Relaxed structures: R-3m Ba2PCl(10-14) on C2/m Sc2Si2O7(010)

2 cells of Ba2PCl(10-14) on 3 of Sc2Si2O7(010), with [1-210] along [001]; the film is strained by +4.2% and +0.5% in the plane and −0.7% along its normal. The learned potential PET-MAD placed the film on the substrate, for up to three pairs of terminations. DFT then relaxed up to 6 Å on each side of the interface, with the rest of the substrate held and the rest of the film rigid, and the same atoms of each slab alone.

The interface (28 Ba, 14 Cl, 105 O, 14 P, 30 Sc and 30 Si atoms), relaxed in r2SCAN+rVV10:
221
Lattice="4.681 0 0 0.3818 19.0594 0 0 0 56" pbc="T T F"
O 0.714 1.758 7.128
O 2.531 4.596 7.125
O 3.962 8.111 7.128
O 1.098 10.949 7.125
O 2.529 14.464 7.128
O 4.346 17.302 7.125
Sc 3.964 3.176 7.209
Sc 2.531 9.529 7.209
Sc 1.098 15.883 7.209
O 2.34 0 8.316
O 0.907 6.353 8.316
O 4.155 12.706 8.316
Si 1.558 1.4 8.455
Si 1.691 4.953 8.454
Si 4.806 7.753 8.455
Si 0.258 11.306 8.454
Si 3.373 14.107 8.455
Si 3.506 17.659 8.454
O 2.842 2.424 8.656
O 0.405 3.931 8.656
O 1.409 8.777 8.656
O 3.652 10.284 8.656
O 4.657 15.13 8.656
O 2.219 16.637 8.656
O 0.653 1.441 9.828
O 2.595 4.913 9.828
O 3.901 7.794 9.828
O 1.162 11.266 9.828
O 2.468 14.147 9.828
O 4.41 17.619 9.828
Sc 3.964 3.177 10.235
Sc 2.531 9.531 10.235
Sc 1.098 15.884 10.235
Sc 0 0.001 11.165
Sc 3.248 6.354 11.165
Sc 1.815 12.707 11.165
O 3.315 1.674 11.481
O 4.612 4.68 11.482
O 1.882 8.027 11.481
O 3.179 11.034 11.482
O 0.449 14.381 11.481
O 1.746 17.387 11.482
O 1.155 0.674 12.808
Si 2.374 1.752 12.808
O 1.624 3.177 12.808
Si 0.874 4.601 12.808
O 2.093 5.679 12.808
O 4.403 7.027 12.808
Si 0.941 8.105 12.808
O 0.191 9.53 12.808
Si 4.122 10.954 12.808
O 0.66 12.033 12.808
O 2.97 13.38 12.808
Si 4.189 14.458 12.808
O 3.439 15.883 12.808
Si 2.689 17.307 12.808
O 3.908 18.386 12.808
O 3.303 1.675 14.149
O 4.626 4.678 14.149
O 1.869 8.028 14.149
O 3.193 11.031 14.149
O 0.436 14.381 14.149
O 1.76 17.385 14.149
Sc 0 0 14.428
Sc 3.248 6.353 14.428
Sc 1.815 12.706 14.428
Sc 3.964 3.177 15.437
Sc 2.531 9.53 15.437
Sc 1.098 15.883 15.437
O 0.662 1.502 15.716
O 2.586 4.851 15.716
O 3.91 7.855 15.716
O 1.153 11.204 15.716
O 2.477 14.208 15.716
O 4.401 17.558 15.716
O 2.341 0 17.056
Si 1.591 1.424 17.056
O 2.809 2.503 17.056
O 0.439 3.85 17.056
Si 1.657 4.929 17.056
O 0.907 6.353 17.056
Si 0.158 7.778 17.056
O 1.376 8.856 17.056
O 3.687 10.203 17.056
Si 4.905 11.282 17.056
O 4.155 12.706 17.056
Si 3.406 14.131 17.056
O 4.624 15.209 17.056
O 2.253 16.556 17.056
Si 3.472 17.635 17.056
O 0.662 1.502 18.397
O 2.586 4.851 18.397
O 3.91 7.855 18.397
O 1.153 11.204 18.397
O 2.477 14.208 18.397
O 4.401 17.558 18.397
Sc 3.964 3.177 18.676
Sc 2.531 9.53 18.676
Sc 1.098 15.883 18.676
Sc 0 0 19.685
Sc 3.248 6.353 19.685
Sc 1.815 12.706 19.685
O 3.303 1.675 19.964
O 4.626 4.678 19.964
O 1.869 8.028 19.964
O 3.193 11.031 19.964
O 0.436 14.381 19.964
O 1.76 17.385 19.964
O 1.155 0.674 21.305
Si 2.374 1.752 21.305
O 1.624 3.177 21.305
Si 0.874 4.601 21.305
O 2.093 5.679 21.305
O 4.403 7.027 21.305
Si 0.941 8.105 21.305
O 0.191 9.53 21.305
Si 4.122 10.954 21.305
O 0.66 12.033 21.305
O 2.97 13.38 21.305
Si 4.189 14.458 21.305
O 3.439 15.883 21.305
Si 2.689 17.307 21.305
O 3.908 18.386 21.305
O 3.306 1.685 22.645
O 4.621 4.664 22.645
O 1.875 8.023 22.63
O 3.172 11.043 22.633
O 0.46 14.378 22.636
O 1.759 17.39 22.634
Sc 3.229 6.353 22.908
Sc 0.399 19.056 22.914
Sc 1.814 12.705 22.97
Sc 3.959 3.174 23.903
Sc 2.512 9.562 23.904
Sc 1.138 15.854 23.912
O 3.888 7.789 24.178
O 4.457 17.629 24.221
O 0.636 1.455 24.282
O 2.596 4.89 24.274
O 1.111 11.261 24.313
O 2.53 14.153 24.314
O 1.351 8.729 25.384
O 2.311 16.669 25.402
O 2.785 2.47 25.529
O 0.445 3.866 25.54
Si 4.776 7.717 25.528
O 3.574 10.246 25.514
O 4.753 15.17 25.53
Si 1.531 1.398 25.649
Si 1.704 4.934 25.642
Si 3.557 17.698 25.568
Si 4.857 11.257 25.679
Si 3.469 14.153 25.674
O 2.39 0.039 25.772
O 0.842 6.297 25.774
O 4.167 12.709 25.868
O 3.891 7.971 26.843
O 4.416 17.454 26.906
O 0.641 1.597 26.996
Sc 3.96 3.144 26.987
O 2.602 4.73 26.982
Sc 2.322 9.321 27.023
O 0.975 10.861 27.036
O 2.675 14.541 27.04
Sc 1.303 16.1 27.025
Ba 4.133 6.353 28.751
Ba 4.173 18.991 29.018
P 1.893 8.343 29.394
Ba 3.888 14.748 29.446
Cl 3.995 3.204 29.508
P 1.679 16.837 29.48
Ba 4.317 10.461 29.58
Cl 1.736 12.676 29.768
P 3.815 0.584 32.536
Ba 1.83 8.073 32.536
Ba 1.481 2.781 32.576
Cl 4.135 5.607 32.568
Ba 1.836 17.52 32.563
P 4.18 10.245 32.681
Cl 4.105 14.919 32.669
Ba 1.817 12.402 32.829
Ba 3.913 0.905 35.79
Ba 4.104 10.435 35.79
P 1.589 3.059 35.86
Ba 3.949 5.216 35.928
Cl 1.681 7.819 35.862
P 1.78 12.589 35.86
Ba 4.14 14.745 35.928
Cl 1.872 17.349 35.862
Ba 1.621 3.348 39.029
Ba 1.812 12.878 39.029
Cl 3.88 0.732 39.102
P 3.979 5.502 39.1
Cl 4.071 10.262 39.102
P 4.17 15.032 39.1
Ba 1.658 7.659 39.167
Ba 1.849 17.188 39.167
Cl 1.588 3.175 42.341
Ba 4.011 5.791 42.269
P 1.687 7.945 42.339
Cl 1.779 12.705 42.341
Ba 4.202 15.321 42.269
P 1.878 17.475 42.339
Ba 3.856 0.572 42.407
Ba 4.047 10.101 42.407
Ba 1.716 8.184 45.513
Ba 1.907 17.713 45.513
P 3.873 0.821 45.587
Ba 1.542 2.984 45.633
Cl 3.963 5.579 45.614
P 4.063 10.351 45.587
Ba 1.733 12.514 45.633
Cl 4.154 15.109 45.614
Ba 3.904 1.06 48.699
P 1.569 3.255 48.737
Ba 4.095 10.59 48.699
P 1.76 12.785 48.737
Ba 3.912 5.276 48.822
Cl 1.667 7.892 48.758
Ba 4.103 14.806 48.822
Cl 1.858 17.422 48.758

The strained slab of R-3m Ba2PCl(10-14) alone (28 Ba, 14 Cl and 14 P atoms), relaxed in r2SCAN+rVV10:
56
Lattice="4.681 0 0 0.3818 19.0594 0 0 0 33.6" pbc="T T F"
Cl 1.631 3.08 7.146
Ba 4.064 5.652 7.095
Cl 1.814 12.605 7.144
Ba 4.255 15.18 7.096
Ba 3.88 0.36 7.194
P 1.724 7.693 7.177
Ba 4.073 9.891 7.194
P 1.914 17.22 7.178
P 3.908 0.621 10.321
Cl 4.015 5.381 10.294
Ba 1.745 7.971 10.281
P 4.099 10.151 10.321
Cl 4.206 14.911 10.294
Ba 1.936 17.5 10.282
Ba 1.58 2.79 10.381
Ba 1.771 12.319 10.381
Ba 3.928 0.855 13.492
Ba 4.119 10.385 13.492
P 1.604 3.009 13.562
Ba 3.964 5.166 13.63
Cl 1.696 7.769 13.564
P 1.795 12.539 13.562
Ba 4.155 14.695 13.63
Cl 1.887 17.299 13.564
Ba 1.636 3.298 16.731
Ba 1.827 12.828 16.731
Cl 3.895 0.682 16.803
P 3.994 5.452 16.802
Cl 4.086 10.212 16.803
P 4.185 14.982 16.802
Ba 1.673 7.609 16.869
Ba 1.864 17.138 16.869
Cl 1.603 3.125 20.043
Ba 4.026 5.741 19.971
P 1.702 7.895 20.041
Cl 1.794 12.655 20.043
Ba 4.217 15.271 19.971
P 1.893 17.425 20.041
Ba 3.871 0.522 20.109
Ba 4.062 10.051 20.109
Ba 1.731 8.133 23.215
Ba 1.922 17.663 23.215
P 3.888 0.771 23.289
Ba 1.558 2.934 23.335
Cl 3.978 5.529 23.316
P 4.079 10.301 23.289
Ba 1.748 12.464 23.335
Cl 4.169 15.059 23.316
Ba 3.919 1.01 26.401
P 1.584 3.205 26.439
Ba 4.11 10.54 26.401
P 1.775 12.735 26.439
Ba 3.927 5.226 26.524
Cl 1.682 7.842 26.46
Ba 4.118 14.756 26.524
Cl 1.873 17.372 26.46
